Relaxed point defects in MoSe2 (R3m)

Each is one defect in a periodic cell, named by the atoms that it adds and removes. Nearby atoms may have rearranged, and its site needn't be the most stable one. Unless it was free, the lattice is the bulk crystal's, which may come from another functional.

One Se vacancy (Mo25Se49), relaxed in r2SCAN+rVV10:
74
Lattice="-8.2705 -4.775 6.5337 0 9.55 6.5337 -16.5411 9.55 6.5337" pbc="T T T"
Se -3.315 1.914 1.653
Se -6.598 -0.001 4.872
Se -8.271 2.86 4.869
Se -4.949 2.857 4.868
Se -9.929 5.732 4.869
Se -6.612 5.732 4.869
Se -3.298 5.715 4.872
Mo -6.61 -1.907 6.528
Mo -8.271 0.951 6.522
Mo -9.929 3.817 6.52
Mo -6.612 3.817 6.52
Mo -11.582 6.687 6.522
Mo -8.271 6.69 6.52
Mo -4.959 6.687 6.522
Mo -1.653 6.678 6.528
Se -13.253 0.021 8.212
Se -9.931 0.002 8.179
Se -14.879 2.838 8.212
Se -11.583 2.863 8.178
Se -8.271 2.863 8.176
Se -16.541 5.722 8.186
Se -13.234 5.723 8.179
Se -9.926 5.731 8.176
Se -6.615 5.731 8.176
Se -18.192 8.597 8.179
Se -14.89 8.597 8.179
Se -11.573 8.6 8.179
Se -8.271 8.599 8.178
Se -4.968 8.6 8.179
Se -16.541 11.456 8.179
Se -13.226 11.464 8.186
Se -9.897 11.467 8.212
Se -6.644 11.467 8.212
Se -19.841 3.837 11.405
Se -16.541 3.836 11.402
Se -13.241 3.837 11.405
Se -9.93 3.817 11.405
Se -21.472 6.703 11.422
Se -11.61 6.703 11.422
Se -8.271 6.691 11.405
Se -18.143 6.772 11.435
Se -14.939 6.772 11.435
Se -9.943 9.549 11.405
Se -19.748 9.552 11.435
Se -13.334 9.552 11.435
Se -18.146 12.326 11.435
Se -14.936 12.326 11.435
Se -11.592 12.407 11.402
Se -16.541 15.244 11.422
Se -13.243 15.265 11.405
Mo -21.497 4.779 13.061
Mo -18.184 4.795 13.061
Mo -14.898 4.795 13.061
Mo -11.585 4.779 13.061
Mo -8.271 4.775 13.053
Mo -9.932 7.643 13.061
Mo -19.812 7.661 13.089
Mo -16.541 7.729 13.133
Mo -13.27 7.661 13.089
Mo -21.481 10.504 13.061
Mo -18.118 10.46 13.133
Mo -14.964 10.46 13.133
Mo -11.602 10.504 13.061
Mo -16.541 13.327 13.089
Mo -19.837 13.351 13.061
Mo -13.245 13.351 13.061
Mo -14.888 16.227 13.061
Se -23.151 9.552 14.713
Se -19.83 9.571 14.746
Se -21.5 12.413 14.711
Se -18.203 12.387 14.746
Se -19.848 15.273 14.713
Se -16.541 9.55 14.831
Se -23.153 13.367 17.939
